Relaxed crystal structures

LiAu2Cd (I-4m2), relaxed in r2SCAN:
{"group": "I-4m2", "cell": {"a": 4.068, "c": 8.268}, "sites": [["Li", "2a", 0, 0, 0], ["Au", "2b", 0, 0, 0.5], ["Au", "2c", 0, 0.5, 0.25], ["Cd", "2d", 0, 0.5, 0.75]]}

Nd3Cu3Bi4 (I-43d), relaxed in r2SCAN:
{"group": "I-43d", "cell": {"a": 9.95}, "sites": [["Nd", "12a", 0.375, 0, 0.25], ["Cu", "12b", 0.875, 0, 0.25], ["Bi", "16c", 0.0803, 0.0803, 0.0803]]}
